Relaxed structures from a DFT study of gaseous (CH2SiH2)3; name: 1,3,5-trisilacyclohexane

They can include metastable forms and fragments. An ion may have rearranged or come apart. Learned potentials proposed many of the starting structures.

The neutral form of the molecule with SMILES C1[SiH2]C[SiH2]C[SiH2]1 (3 C, 12 H and 3 Si atoms, singlet), relaxed in ωB97X-D3(BJ):
18
pbc="F F F"
C 1.345 -0.976 -0.676
Si -0.034 -1.784 0.296
C -1.606 -0.794 0.091
Si -1.387 0.99 0.605
C 0.012 1.755 -0.371
Si 1.61 0.805 -0.174
H 2.279 -1.545 -0.543
H 1.089 -1.009 -1.749
H -0.237 -3.191 -0.151
H 0.339 -1.816 1.738
H -1.909 -0.824 -0.969
H -2.417 -1.255 0.678
H -2.65 1.755 0.401
H -1.056 1.043 2.057
H -0.265 1.768 -1.439
H 0.158 2.801 -0.058
H 2.693 1.424 -0.989
H 2.034 0.852 1.253

The cation of the molecule with SMILES C1[SiH2]C[SiH2]C[SiH2]1 (3 C, 12 H and 3 Si atoms, charge +1, doublet), relaxed in ωB97X-D3(BJ):
18
pbc="F F F"
C 1.375 -1.023 -0.823
Si -0.043 -1.674 0.385
C -1.612 -0.768 0.131
Si -1.479 1.049 0.609
C -0.008 1.76 -0.329
Si 1.523 0.794 -0.066
H 2.307 -1.591 -0.7
H 1.053 -1.01 -1.874
H 0.078 -3.023 -0.254
H 0.478 -1.648 1.764
H -1.94 -0.868 -0.917
H -2.383 -1.236 0.769
H -2.721 1.776 0.274
H -1.181 1.124 2.061
H -0.233 1.824 -1.406
H 0.17 2.787 0.038
H 2.663 1.053 -1.001
H 1.954 0.674 1.339

The neutral form of the molecule with SMILES [CH]1[SiH2]C[SiH2]C[SiH2]1 (3 C, 11 H and 3 Si atoms, doublet), relaxed in ωB97X-D3(BJ):
17
pbc="F F F"
C -1.222 -1.339 0.133
Si -1.883 0.38 -0.021
C -0.559 1.558 -0.612
Si 1.077 1.239 0.229
C 1.682 -0.454 -0.277
Si 0.554 -1.808 0.342
H -1.96 -2.147 0.218
H -3.06 0.39 -0.937
H -2.363 0.832 1.318
H -0.888 2.594 -0.435
H -0.418 1.436 -1.699
H 0.889 1.275 1.708
H 2.073 2.289 -0.126
H 2.702 -0.629 0.102
H 1.728 -0.49 -1.379
H 0.824 -2.03 1.793
H 0.824 -3.096 -0.358

The cation of the molecule with SMILES [CH]1[SiH2]C[SiH2]C[SiH2]1 (3 C, 11 H and 3 Si atoms, charge +1, singlet), relaxed in ωB97X-D3(BJ):
17
pbc="F F F"
C -0.737 -1.299 0.932
Si -1.68 0.255 0.384
C -0.463 1.693 0.14
Si 1.144 1.051 -0.455
C 1.014 -0.487 -1.488
Si 0.929 -1.315 0.173
H -1.31 -2.183 0.603
H -2.282 -0.039 -0.937
H -2.705 0.614 1.384
H -0.317 2.262 1.072
H -0.893 2.383 -0.606
H 1.522 0.092 0.873
H 2.379 1.849 -0.509
H 1.925 -0.72 -2.055
H 0.116 -0.571 -2.112
H -0.647 -1.351 2.029
H 2.006 -2.235 0.573

The anion of the molecule with SMILES [CH]1[SiH2]C[SiH2]C[SiH2]1 (3 C, 11 H and 3 Si atoms, charge -1, singlet), relaxed in ωB97X-D3(BJ):
17
pbc="F F F"
C -1.228 -1.37 -0.014
Si -1.863 0.293 0
C -0.575 1.554 -0.597
Si 1.063 1.219 0.211
C 1.677 -0.47 -0.259
Si 0.461 -1.795 0.349
H -1.967 -2.182 0.04
H -3.1 0.482 -0.852
H -2.326 0.915 1.312
H -0.918 2.58 -0.386
H -0.451 1.446 -1.688
H 0.934 1.324 1.699
H 2.071 2.279 -0.157
H 2.683 -0.656 0.155
H 1.739 -0.522 -1.359
H 0.898 -1.983 1.798
H 0.902 -3.114 -0.25
